Relaxed structures: Pbam Ru5Si3(010) on Fm-3m SrO(100)

4 cells of Ru5Si3(010) on 6 of SrO(100), with [100] along [001]; the film is strained by −1.6% and −3.9% in the plane and +3.5% along its normal. The learned potential PET-MAD placed the film on the substrate, for up to three pairs of terminations. DFT then relaxed up to 6 Å on each side of the interface, with the rest of the substrate held and the rest of the film rigid, and the same atoms of each slab alone.

The interface (42 O, 60 Ru, 36 Si and 42 Sr atoms), relaxed in r2SCAN+rVV10:
180
Lattice="3.6408 3.6408 0 -10.9224 10.9224 0 0 0 44.8" pbc="T T F"
Sr 0 0 6.52
Sr -3.641 3.641 6.52
Sr 0 3.641 6.52
Sr -7.282 7.282 6.52
Sr -3.641 7.282 6.52
Sr -7.282 10.922 6.52
O -1.821 5.457 6.591
O 1.819 5.457 6.591
O -5.462 9.098 6.591
O -1.821 9.098 6.591
O -9.103 12.738 6.591
O -5.462 12.738 6.591
O -0.001 0.001 9.072
Sr -1.82 1.822 9.07
Sr 1.821 1.822 9.07
O -3.642 3.642 9.072
O -0.001 3.642 9.072
Sr -5.461 5.463 9.07
Sr -1.82 5.463 9.07
O -7.283 7.283 9.072
O -3.642 7.283 9.072
Sr -9.102 9.104 9.07
Sr -5.461 9.104 9.07
O -7.283 10.924 9.072
Sr 0 0 11.652
O -1.82 1.82 11.652
O 1.82 1.82 11.652
Sr -3.641 3.641 11.652
Sr 0 3.641 11.652
O -5.461 5.461 11.652
O -1.82 5.461 11.652
Sr -7.282 7.282 11.652
Sr -3.641 7.282 11.652
O -9.102 9.102 11.652
O -5.461 9.102 11.652
Sr -7.282 10.922 11.652
O 0 0 14.226
Sr -1.82 1.82 14.226
Sr 1.82 1.82 14.226
O -3.641 3.641 14.226
O 0 3.641 14.226
Sr -5.461 5.461 14.226
Sr -1.82 5.461 14.226
O -7.282 7.282 14.226
O -3.641 7.282 14.226
Sr -9.102 9.102 14.226
Sr -5.461 9.102 14.226
O -7.282 10.922 14.226
Sr 0 0 16.801
O -1.82 1.82 16.801
O 1.82 1.82 16.801
Sr -3.641 3.641 16.801
Sr 0 3.641 16.801
O -5.461 5.461 16.801
O -1.82 5.461 16.801
Sr -7.282 7.282 16.801
Sr -3.641 7.282 16.801
O -9.102 9.102 16.801
O -5.461 9.102 16.801
Sr -7.282 10.922 16.801
Sr -1.818 1.821 19.33
Sr -9.086 9.088 19.317
Sr -1.838 9.117 19.349
O -0.038 0.039 19.359
O -0.018 3.652 19.427
Sr -1.869 5.506 19.421
O 0.036 7.242 19.402
O -3.666 7.303 19.359
Sr -5.457 9.095 19.365
O -7.245 10.889 19.351
O -3.642 10.921 19.351
Sr -9.062 12.705 19.373
O -9.066 9.073 21.675
O -1.862 9.13 21.715
O -9.055 12.702 21.81
Sr 0.034 3.641 21.9
Sr -10.782 10.79 21.914
Sr -3.672 10.94 21.907
O -1.898 5.52 21.977
Sr -0.131 7.409 21.957
Sr -7.247 10.895 22.032
O 1.82 5.418 22.083
Sr -3.691 7.331 22.101
O -5.479 9.104 22.256
Si -1.699 1.828 23.767
Ru -5.45 8.975 24.527
Ru -2.453 5.959 24.643
Ru -8.263 11.961 24.741
Ru -0.127 3.313 24.816
Si -0.855 8.006 24.822
Si -9.975 10.066 24.775
Si -3.415 10.682 24.806
Ru 2.703 3.985 25.386
Ru 0.52 6.201 25.419
Ru -5.35 11.779 25.529
Si -4.52 6.981 25.558
Ru -2.834 8.688 25.798
Si -7.049 10.106 25.94
Si 1.199 2.025 26.219
Si -1.448 4.585 26.209
Ru -3.79 5.064 26.933
Ru -6.492 7.811 26.915
Ru -9.259 10.616 26.93
Ru -1.062 2.342 27.116
Ru -1.784 6.756 27.295
Ru -4.797 9.744 27.324
Ru -7.439 12.481 27.314
Ru 0.788 4.234 27.46
Si -5.212 11.924 28.093
Si -2.51 9.131 28.166
Si 2.951 3.632 28.311
Ru -4.281 7.279 28.262
Si 0.225 6.355 28.4
Ru -7.191 9.934 28.459
Ru 1.012 1.688 28.584
Ru -1.764 4.39 28.611
Ru -4.364 4.65 29.612
Si -2.505 6.414 29.638
Ru -6.997 7.308 29.611
Si -5.221 9.106 29.626
Si -7.924 11.858 29.641
Ru -1.563 1.829 29.714
Si 0.221 3.645 29.69
Ru -9.752 10.018 29.652
Ru 2.195 2.889 30.73
Ru -0.536 5.62 30.73
Ru -3.266 8.35 30.73
Ru -5.997 11.081 30.73
Si 0.245 0.941 31.05
Si -2.485 3.671 31.05
Si -5.216 6.402 31.05
Si -7.947 9.132 31.05
Ru -0.319 3.103 31.915
Ru -3.05 5.834 31.915
Ru -5.78 8.564 31.915
Ru -8.511 11.295 31.915
Ru 1.501 4.924 32.391
Ru -1.23 7.655 32.391
Ru -3.96 10.386 32.391
Ru -6.691 13.116 32.391
Si 2.066 2.759 33.256
Si -0.664 5.49 33.256
Si -3.395 8.22 33.256
Si -6.126 10.951 33.256
Ru 0.377 1.071 33.567
Ru -2.354 3.802 33.567
Ru -5.084 6.532 33.567
Ru -7.815 9.263 33.567
Si -1.595 1.831 34.648
Si -4.326 4.562 34.648
Si -7.056 7.292 34.648
Si -9.787 10.023 34.648
Ru 0.236 3.661 34.691
Ru -2.495 6.391 34.691
Ru -5.225 9.122 34.691
Ru -7.956 11.853 34.691
Ru 2.8 3.496 35.761
Ru 0.07 6.227 35.761
Ru -2.661 8.957 35.761
Ru -5.391 11.688 35.761
Si 1.061 1.756 35.947
Si -1.669 4.486 35.947
Si -4.4 7.217 35.947
Si -7.13 9.947 35.947
Ru -1.077 2.35 36.928
Ru -3.807 5.081 36.928
Ru -6.538 7.812 36.928
Ru -9.269 10.542 36.928
Ru 0.751 4.175 37.43
Ru -1.979 6.905 37.43
Ru -4.71 9.636 37.43
Ru -7.441 12.366 37.43
Si 3.154 3.852 38.148
Si 0.424 6.582 38.148
Si -2.307 9.313 38.148
Si -5.038 12.044 38.148
Ru 1.231 1.925 38.328
Ru -1.5 4.655 38.328
Ru -4.23 7.386 38.328
Ru -6.961 10.117 38.328

The strained slab of Pbam Ru5Si3(010) alone (60 Ru and 36 Si atoms), relaxed in r2SCAN+rVV10:
96
Lattice="3.6408 3.6408 0 -10.9224 10.9224 0 0 0 26.88" pbc="T T F"
Si -1.501 1.691 6.622
Si -4.457 4.648 6.623
Si -6.962 7.152 6.622
Si -9.919 10.109 6.623
Ru 0.071 3.611 6.775
Ru -2.537 6.221 6.775
Ru -5.389 9.072 6.775
Ru -7.999 11.681 6.775
Ru 0.291 6.44 7.474
Ru -5.17 11.901 7.474
Si 0.925 1.612 7.729
Ru 2.657 3.345 7.741
Si -4.535 7.074 7.731
Ru -2.803 8.807 7.74
Si -1.492 4.657 8.137
Si -6.953 10.118 8.137
Ru -1.044 2.344 8.941
Ru -3.804 5.105 8.941
Ru -6.505 7.805 8.941
Ru -9.266 10.566 8.941
Ru 0.707 4.299 9.334
Ru -1.85 6.857 9.334
Ru -4.753 9.76 9.334
Ru -7.311 12.317 9.334
Si 2.975 3.662 10.171
Si -2.487 9.123 10.172
Ru 1.113 1.8 10.35
Si 0.247 6.396 10.253
Si -5.214 11.857 10.253
Ru -4.349 7.261 10.351
Ru -1.749 4.4 10.56
Ru -7.21 9.861 10.56
Ru -1.518 1.82 11.62
Si 0.256 3.656 11.621
Ru -4.329 4.631 11.62
Si -2.492 6.405 11.621
Ru -6.98 7.281 11.62
Si -5.205 9.117 11.621
Ru -9.79 10.092 11.62
Si -7.953 11.866 11.621
Ru 2.211 2.898 12.697
Ru -0.52 5.628 12.697
Ru -3.25 8.359 12.697
Ru -5.981 11.09 12.697
Si 0.261 0.95 13.018
Si -2.47 3.68 13.018
Si -5.2 6.411 13.018
Si -7.931 9.141 13.018
Ru -0.303 3.112 13.883
Ru -3.034 5.843 13.883
Ru -5.765 8.573 13.883
Ru -8.495 11.304 13.883
Ru 1.517 4.933 14.359
Ru -1.214 7.664 14.359
Ru -3.945 10.395 14.359
Ru -6.675 13.125 14.359
Si 2.082 2.768 15.224
Si -0.649 5.499 15.224
Si -3.379 8.229 15.224
Si -6.11 10.96 15.224
Ru 0.393 1.08 15.535
Ru -2.338 3.811 15.535
Ru -5.068 6.541 15.535
Ru -7.799 9.272 15.535
Si -1.58 1.84 16.616
Si -4.31 4.571 16.616
Si -7.041 7.301 16.616
Si -9.771 10.032 16.616
Ru 0.252 3.67 16.659
Ru -2.479 6.401 16.659
Ru -5.21 9.131 16.659
Ru -7.94 11.862 16.659
Ru 2.816 3.505 17.728
Ru 0.085 6.236 17.728
Ru -2.645 8.966 17.728
Ru -5.376 11.697 17.728
Si 1.077 1.764 17.914
Si -1.654 4.495 17.914
Si -4.384 7.226 17.914
Si -7.115 9.956 17.914
Ru -1.061 2.359 18.896
Ru -3.792 5.09 18.896
Ru -6.522 7.821 18.896
Ru -9.253 10.551 18.896
Ru 0.767 4.184 19.398
Ru -1.964 6.914 19.398
Ru -4.694 9.645 19.398
Ru -7.425 12.375 19.398
Si 3.17 3.861 20.116
Si 0.439 6.591 20.116
Si -2.291 9.322 20.116
Si -5.022 12.053 20.116
Ru 1.247 1.934 20.296
Ru -1.484 4.664 20.296
Ru -4.215 7.395 20.296
Ru -6.945 10.126 20.296

The interface (42 O, 60 Ru, 36 Si and 42 Sr atoms), relaxed in r2SCAN+rVV10:
180
Lattice="3.6408 3.6408 0 -10.9224 10.9224 0 0 0 46.08" pbc="T T F"
Sr 0 0 7.099
Sr -3.641 3.641 7.099
Sr 0 3.641 7.099
Sr -7.282 7.282 7.099
Sr -3.641 7.282 7.099
Sr -7.282 10.922 7.099
O -1.821 5.457 7.17
O 1.819 5.457 7.17
O -5.462 9.098 7.17
O -1.821 9.098 7.17
O -9.103 12.738 7.17
O -5.462 12.738 7.17
Sr -1.82 1.822 9.649
Sr 1.821 1.822 9.649
Sr -5.461 5.463 9.649
Sr -1.82 5.463 9.649
Sr -9.102 9.104 9.649
Sr -5.461 9.104 9.649
O -0.001 0.001 9.651
O -3.642 3.642 9.651
O -0.001 3.642 9.651
O -7.283 7.283 9.651
O -3.642 7.283 9.651
O -7.283 10.924 9.651
Sr 0 0 12.231
O -1.82 1.82 12.231
O 1.82 1.82 12.231
Sr -3.641 3.641 12.231
Sr 0 3.641 12.231
O -5.461 5.461 12.231
O -1.82 5.461 12.231
Sr -7.282 7.282 12.231
Sr -3.641 7.282 12.231
O -9.102 9.102 12.231
O -5.461 9.102 12.231
Sr -7.282 10.922 12.231
O 0 0 14.805
Sr -1.82 1.82 14.805
Sr 1.82 1.82 14.805
O -3.641 3.641 14.805
O 0 3.641 14.805
Sr -5.461 5.461 14.805
Sr -1.82 5.461 14.805
O -7.282 7.282 14.805
O -3.641 7.282 14.805
Sr -9.102 9.102 14.805
Sr -5.461 9.102 14.805
O -7.282 10.922 14.805
Sr 0 0 17.38
O -1.82 1.82 17.38
O 1.82 1.82 17.38
Sr -3.641 3.641 17.38
Sr 0 3.641 17.38
O -5.461 5.461 17.38
O -1.82 5.461 17.38
Sr -7.282 7.282 17.38
Sr -3.641 7.282 17.38
O -9.102 9.102 17.38
O -5.461 9.102 17.38
Sr -7.282 10.922 17.38
Sr -1.832 5.458 19.907
Sr 1.818 5.458 19.935
Sr -5.463 9.099 19.942
Sr -1.849 9.122 19.946
O -3.643 10.918 19.925
Sr -9.103 12.73 19.907
Sr -5.439 12.713 19.946
O 0 3.639 19.953
O -3.596 7.23 19.956
O -0.008 7.275 19.988
O -7.332 10.965 19.956
O -7.287 14.553 19.987
O -1.812 1.825 22.279
O -5.466 9.094 22.348
O -1.799 9.075 22.336
O -5.485 12.762 22.335
Sr -0.001 3.636 22.506
Sr -3.711 7.333 22.523
Sr -7.229 10.85 22.524
Sr -0.042 7.289 22.582
Sr -7.272 14.518 22.581
Sr -3.642 10.919 22.683
O 1.72 1.856 22.931
O -1.78 5.356 22.932
Ru 1.403 2.098 24.896
Ru -1.535 5.035 24.895
Si -5.689 5.931 25.491
Ru -3.998 7.819 25.512
Si -8.621 8.862 25.491
Ru -6.731 10.553 25.512
Si -0.374 0.644 25.579
Si -2.985 3.255 25.579
Ru 0.916 4.545 25.968
Ru -1.696 7.132 26.178
Ru -7.421 12.855 26.177
Ru -4.481 10.069 26.264
Ru -0.817 2.813 26.626
Ru -3.597 5.424 26.729
Ru -6.392 8.16 26.684
Ru -9.128 10.954 26.728
Si 1.223 2.159 27.738
Si -1.469 4.852 27.738
Si -4.328 7.476 27.835
Si -7.077 10.223 27.835
Ru 2.901 3.902 27.9
Ru 0.272 6.53 27.9
Ru -2.522 9.213 27.854
Ru -5.339 12.029 27.853
Si -1.398 2.231 28.988
Si -4.185 4.877 28.993
Ru -2.327 6.724 29.012
Si -6.957 7.595 28.955
Ru -5.081 9.471 28.974
Si -9.674 10.367 28.992
Ru -7.828 12.225 29.012
Ru 0.385 4.013 29.059
Ru 0.499 1.393 30.098
Ru -2.236 4.128 30.098
Ru -4.992 6.836 30.078
Ru -7.716 9.56 30.078
Si 2.181 3.08 30.493
Si -0.549 5.811 30.493
Si -3.304 8.515 30.486
Si -6.037 11.247 30.487
Ru 1.623 5.251 31.279
Ru -1.108 7.982 31.279
Ru -3.839 10.712 31.279
Ru -6.569 13.443 31.279
Ru -0.198 3.432 31.755
Ru -2.929 6.162 31.755
Ru -5.659 8.893 31.755
Ru -8.39 11.623 31.755
Si 0.367 1.266 32.62
Si -2.364 3.997 32.62
Si -5.094 6.727 32.62
Si -7.825 9.458 32.62
Ru 2.316 3.216 32.941
Ru -0.415 5.947 32.941
Ru -3.145 8.677 32.941
Ru -5.876 11.408 32.941
Ru -1.469 2.163 34.035
Si 0.352 3.983 34.02
Ru -4.199 4.894 34.035
Si -2.378 6.713 34.02
Ru -6.93 7.624 34.035
Si -5.109 9.444 34.02
Ru -9.66 10.355 34.035
Si -7.84 12.175 34.02
Ru 1.13 2.031 35.128
Ru -1.6 4.761 35.128
Ru -4.331 7.492 35.128
Ru -7.062 10.222 35.128
Si 3.093 3.993 35.507
Si 0.362 6.724 35.507
Si -2.369 9.454 35.507
Si -5.099 12.185 35.507
Ru 0.899 4.531 36.3
Ru -1.831 7.262 36.3
Ru -4.562 9.992 36.3
Ru -7.292 12.723 36.3
Ru -0.935 2.697 36.738
Ru -3.665 5.428 36.738
Ru -6.396 8.158 36.738
Ru -9.127 10.889 36.738
Si 1.274 2.176 37.599
Si -1.457 4.907 37.599
Si -4.188 7.637 37.599
Si -6.918 10.368 37.599
Ru 2.971 3.872 38.06
Ru 0.24 6.603 38.06
Ru -2.49 9.334 38.06
Ru -5.221 12.064 38.06
Ru 0.277 3.914 38.908
Ru -2.453 6.644 38.908
Ru -5.184 9.375 38.908
Ru -7.914 12.105 38.908
Si -1.45 2.185 39.056
Si -4.181 4.915 39.056
Si -6.912 7.646 39.056
Si -9.642 10.377 39.056

The strained slab of Pbam Ru5Si3(010) alone (60 Ru and 36 Si atoms), relaxed in r2SCAN+rVV10:
96
Lattice="3.6408 3.6408 0 -10.9224 10.9224 0 0 0 26.88" pbc="T T F"
Ru 1.385 2.28 6.584
Ru -1.345 5.011 6.585
Ru -4.075 7.742 6.585
Ru -6.806 10.472 6.585
Si -0.352 0.542 6.735
Si -3.083 3.273 6.735
Si -5.813 6.004 6.735
Si -8.544 8.735 6.735
Ru 0.92 4.545 7.495
Ru -1.81 7.276 7.495
Ru -4.541 10.007 7.495
Ru -7.272 12.738 7.495
Ru -0.923 2.702 7.956
Ru -3.654 5.432 7.955
Ru -6.385 8.163 7.955
Ru -9.115 10.894 7.956
Si 1.16 2.054 8.985
Si -1.571 4.784 8.985
Si -4.303 7.514 8.986
Si -7.033 10.246 8.985
Ru 2.916 3.811 9.142
Ru 0.186 6.541 9.142
Ru -2.545 9.272 9.141
Ru -5.276 12.003 9.142
Si -1.47 2.155 10.246
Ru 0.366 3.991 10.201
Si -4.201 4.886 10.246
Ru -2.365 6.722 10.201
Si -6.932 7.616 10.246
Ru -5.095 9.453 10.201
Si -9.662 10.347 10.246
Ru -7.826 12.183 10.201
Ru 0.49 1.385 11.33
Ru -2.241 4.116 11.33
Ru -4.971 6.846 11.33
Ru -7.702 9.577 11.33
Si 2.164 3.058 11.717
Si -0.567 5.789 11.717
Si -3.297 8.519 11.718
Si -6.028 11.25 11.717
Ru 1.617 5.241 12.518
Ru -1.114 7.972 12.518
Ru -3.845 10.703 12.518
Ru -6.575 13.433 12.518
Ru -0.204 3.422 12.994
Ru -2.935 6.152 12.994
Ru -5.665 8.883 12.994
Ru -8.396 11.614 12.994
Si 0.361 1.256 13.859
Si -2.37 3.987 13.859
Si -5.1 6.718 13.859
Si -7.831 9.448 13.859
Ru 2.31 3.206 14.181
Ru -0.421 5.937 14.181
Ru -3.151 8.667 14.181
Ru -5.882 11.398 14.181
Ru -1.474 2.153 15.275
Si 0.346 3.973 15.259
Ru -4.205 4.884 15.275
Si -2.384 6.704 15.259
Ru -6.936 7.614 15.275
Si -5.115 9.434 15.259
Ru -9.666 10.345 15.275
Si -7.846 12.165 15.259
Ru 1.124 2.021 16.367
Ru -1.606 4.752 16.367
Ru -4.337 7.482 16.367
Ru -7.068 10.213 16.367
Si 3.087 3.983 16.746
Si 0.356 6.714 16.746
Si -2.375 9.444 16.746
Si -5.105 12.175 16.746
Ru 0.893 4.521 17.54
Ru -1.837 7.252 17.54
Ru -4.568 9.983 17.54
Ru -7.298 12.713 17.54
Ru -0.941 2.687 17.977
Ru -3.671 5.418 17.977
Ru -6.402 8.149 17.977
Ru -9.133 10.879 17.977
Si 1.268 2.167 18.838
Si -1.463 4.897 18.838
Si -4.194 7.628 18.838
Si -6.924 10.358 18.838
Ru 2.965 3.863 19.299
Ru 0.234 6.593 19.299
Ru -2.496 9.324 19.299
Ru -5.227 12.054 19.299
Ru 0.271 3.904 20.148
Ru -2.459 6.634 20.148
Ru -5.19 9.365 20.148
Ru -7.92 12.096 20.148
Si -1.456 2.175 20.295
Si -4.187 4.906 20.295
Si -6.917 7.636 20.295
Si -9.648 10.367 20.295

The interface (42 O, 60 Ru, 36 Si and 42 Sr atoms), relaxed in r2SCAN+rVV10:
180
Lattice="3.6408 3.6408 0 -10.9224 10.9224 0 0 0 46.08" pbc="T T F"
Sr 0 0 7.13
Sr -3.641 3.641 7.13
Sr 0 3.641 7.13
Sr -7.282 7.282 7.13
Sr -3.641 7.282 7.13
Sr -7.282 10.922 7.13
O -1.821 5.457 7.2
O 1.819 5.457 7.2
O -5.462 9.098 7.2
O -1.821 9.098 7.2
O -9.103 12.738 7.2
O -5.462 12.738 7.2
O -0.001 0.001 9.681
Sr -1.82 1.822 9.68
Sr 1.821 1.822 9.68
O -3.642 3.642 9.681
O -0.001 3.642 9.681
Sr -5.461 5.463 9.68
Sr -1.82 5.463 9.68
O -7.283 7.283 9.681
O -3.642 7.283 9.681
Sr -9.102 9.104 9.68
Sr -5.461 9.104 9.68
O -7.283 10.924 9.681
Sr 0 0 12.261
O -1.82 1.82 12.261
O 1.82 1.82 12.261
Sr -3.641 3.641 12.261
Sr 0 3.641 12.261
O -5.461 5.461 12.261
O -1.82 5.461 12.261
Sr -7.282 7.282 12.261
Sr -3.641 7.282 12.261
O -9.102 9.102 12.261
O -5.461 9.102 12.261
Sr -7.282 10.922 12.261
O 0 0 14.835
Sr -1.82 1.82 14.835
Sr 1.82 1.82 14.835
O -3.641 3.641 14.835
O 0 3.641 14.835
Sr -5.461 5.461 14.835
Sr -1.82 5.461 14.835
O -7.282 7.282 14.835
O -3.641 7.282 14.835
Sr -9.102 9.102 14.835
Sr -5.461 9.102 14.835
O -7.282 10.922 14.835
Sr 0 0 17.41
O -1.82 1.82 17.41
O 1.82 1.82 17.41
Sr -3.641 3.641 17.41
Sr 0 3.641 17.41
O -5.461 5.461 17.41
O -1.82 5.461 17.41
Sr -7.282 7.282 17.41
Sr -3.641 7.282 17.41
O -9.102 9.102 17.41
O -5.461 9.102 17.41
Sr -7.282 10.922 17.41
Sr -1.811 5.452 19.939
Sr -5.473 9.118 19.926
Sr -9.09 12.728 19.94
O 0.003 3.636 19.952
O 3.609 3.669 19.96
Sr -5.438 5.439 20.046
Sr 1.821 5.457 19.968
O -3.699 7.342 20.032
O 0.007 7.274 19.96
Sr -9.117 9.117 19.994
O -7.229 10.87 19.98
O -7.243 7.247 20.076
O 1.809 1.832 22.308
O -1.818 5.451 22.282
O -9.078 9.086 22.361
Sr 0.016 3.61 22.486
Sr -3.605 3.607 22.601
Sr 3.633 3.636 22.589
Sr -3.546 7.185 22.589
Sr -7.306 7.32 22.668
O -1.768 9.048 22.686
Sr -7.385 11.026 22.658
O 1.805 5.464 22.766
O -5.489 9.19 23.219
Ru 1.552 5.612 24.969
Ru -1.358 8.491 25.046
Si -5.58 9.287 24.951
Si -0.318 3.944 25.367
Si -2.998 6.553 25.384
Ru -10.245 10.284 25.443
Si -8.514 12.191 25.362
Ru -7.519 7.589 25.532
Si -0.401 6.519 26.086
Si 2.259 3.788 26.299
Si -3.176 9.148 26.353
Ru -7.654 10.123 26.44
Si -5.959 11.887 26.422
Ru 0.395 1.952 26.528
Ru -2.323 4.566 26.517
Ru -4.981 7.402 26.5
Ru 0.366 4.636 27.488
Ru -2.299 7.254 27.504
Ru -5.132 9.943 27.597
Ru -7.898 12.737 27.594
Si -9.565 10.988 27.824
Si -4.061 5.596 27.918
Si -6.85 8.267 27.881
Si -1.309 2.897 28.016
Ru 2.842 4.305 28.706
Ru 0.1 7.037 28.72
Ru -2.603 9.749 28.7
Ru -5.354 12.505 28.709
Ru 1.01 2.534 29.177
Ru -1.687 5.225 29.183
Ru -4.391 7.924 29.167
Ru -7.168 10.695 29.166
Si 0.438 4.643 30.104
Si -2.28 7.359 30.109
Si -4.989 10.111 30.052
Si -7.763 12.829 30.127
Ru -9.68 10.907 30.346
Ru -1.504 2.691 30.404
Ru -4.222 5.425 30.381
Ru -6.931 8.173 30.351
Si 0.473 1.934 31.454
Ru 2.293 3.755 31.455
Si -2.258 4.664 31.454
Ru -0.438 6.486 31.455
Si -4.989 7.395 31.454
Ru -3.168 9.216 31.455
Si -7.719 10.125 31.454
Ru -5.899 11.947 31.455
Ru -0.299 3.885 32.56
Ru -3.03 6.615 32.56
Ru -5.76 9.346 32.56
Ru -8.491 12.077 32.56
Si 1.392 5.577 32.88
Si -1.339 8.308 32.88
Si -4.069 11.039 32.88
Si -6.8 13.769 32.88
Ru -0.083 1.369 33.745
Ru -2.813 4.099 33.745
Ru -5.544 6.83 33.745
Ru -8.274 9.56 33.745
Ru 1.746 3.203 34.227
Ru -0.985 5.933 34.227
Ru -3.715 8.664 34.227
Ru -6.446 11.394 34.227
Si -0.468 3.717 34.995
Si -3.198 6.447 34.995
Si -5.929 9.178 34.995
Si -8.659 11.909 34.995
Ru 1.502 5.687 35.481
Ru -1.228 8.418 35.481
Ru -3.959 11.149 35.481
Ru -6.69 13.879 35.481
Ru 0.529 1.983 36.45
Ru -2.202 4.713 36.45
Ru -4.932 7.444 36.45
Ru -7.663 10.175 36.45
Si 2.299 3.753 36.517
Si -0.432 6.483 36.517
Si -3.162 9.214 36.517
Si -5.893 11.945 36.517
Si -1.454 2.732 37.813
Ru 0.288 4.473 37.829
Si -4.185 5.462 37.813
Ru -2.443 7.204 37.829
Si -6.915 8.193 37.813
Ru -5.173 9.934 37.829
Si -9.646 10.923 37.813
Ru -7.904 12.665 37.829
Ru 2.844 4.297 38.766
Ru 0.113 7.027 38.766
Ru -2.618 9.758 38.766
Ru -5.348 12.489 38.766
Ru 0.967 2.424 38.985
Ru -1.764 5.155 38.985
Ru -4.494 7.885 38.985
Ru -7.225 10.616 38.985

The strained slab of Pbam Ru5Si3(010) alone (60 Ru and 36 Si atoms), relaxed in r2SCAN+rVV10:
96
Lattice="3.6408 3.6408 0 -10.9224 10.9224 0 0 0 26.88" pbc="T T F"
Si -0.215 3.964 6.599
Si -2.946 6.695 6.598
Si -5.676 9.425 6.599
Si -8.407 12.156 6.599
Ru -2.056 2.124 6.676
Ru -4.785 4.855 6.675
Ru -7.517 7.586 6.676
Ru -10.247 10.316 6.676
Si 2.304 3.753 7.664
Si -0.426 6.484 7.664
Si -3.156 9.215 7.664
Si -5.887 11.945 7.665
Ru 0.496 1.945 7.806
Ru -2.234 4.676 7.806
Ru -4.965 7.406 7.806
Ru -7.695 10.137 7.806
Ru 0.351 4.53 8.875
Ru -2.38 7.261 8.874
Ru -5.11 9.991 8.875
Ru -7.841 12.722 8.875
Si -1.381 2.799 9.139
Si -4.111 5.529 9.138
Si -6.842 8.26 9.138
Si -9.573 10.99 9.139
Ru 2.857 4.305 10.014
Ru 0.126 7.036 10.015
Ru -2.604 9.766 10.015
Ru -5.335 12.497 10.015
Ru 1.046 2.494 10.469
Ru -1.685 5.225 10.469
Ru -4.415 7.955 10.469
Ru -7.146 10.686 10.469
Si 0.443 4.622 11.414
Si -2.288 7.353 11.414
Si -5.018 10.083 11.414
Si -7.749 12.814 11.414
Ru -1.483 2.696 11.655
Ru -4.213 5.427 11.655
Ru -6.944 8.158 11.655
Ru -9.675 10.888 11.656
Si 0.479 1.927 12.747
Ru 2.299 3.749 12.749
Si -2.252 4.658 12.747
Ru -0.432 6.479 12.749
Si -4.983 7.388 12.747
Ru -3.162 9.21 12.749
Si -7.713 10.119 12.747
Ru -5.893 11.94 12.749
Ru -0.293 3.878 13.853
Ru -3.023 6.609 13.853
Ru -5.754 9.339 13.853
Ru -8.485 12.07 13.853
Si 1.398 5.571 14.174
Si -1.333 8.302 14.174
Si -4.063 11.032 14.174
Si -6.794 13.763 14.174
Ru -0.077 1.362 15.039
Ru -2.807 4.093 15.039
Ru -5.538 6.823 15.039
Ru -8.268 9.554 15.039
Ru 1.752 3.196 15.521
Ru -0.979 5.927 15.521
Ru -3.709 8.657 15.521
Ru -6.44 11.388 15.521
Si -0.462 3.71 16.289
Si -3.192 6.441 16.289
Si -5.923 9.171 16.289
Si -8.653 11.902 16.289
Ru 1.508 5.681 16.775
Ru -1.222 8.412 16.775
Ru -3.953 11.142 16.775
Ru -6.683 13.873 16.775
Ru 0.535 1.976 17.743
Ru -2.196 4.707 17.743
Ru -4.926 7.438 17.743
Ru -7.657 10.168 17.743
Si 2.305 3.746 17.81
Si -0.426 6.477 17.81
Si -3.156 9.208 17.81
Si -5.887 11.938 17.81
Si -1.448 2.725 19.107
Ru 0.294 4.467 19.123
Si -4.178 5.456 19.107
Ru -2.437 7.197 19.123
Si -6.909 8.186 19.107
Ru -5.167 9.928 19.123
Si -9.64 10.917 19.107
Ru -7.898 12.659 19.123
Ru 2.85 4.29 20.059
Ru 0.119 7.021 20.059
Ru -2.612 9.752 20.059
Ru -5.342 12.482 20.059
Ru 0.973 2.418 20.279
Ru -1.757 5.148 20.279
Ru -4.488 7.879 20.279
Ru -7.219 10.61 20.279
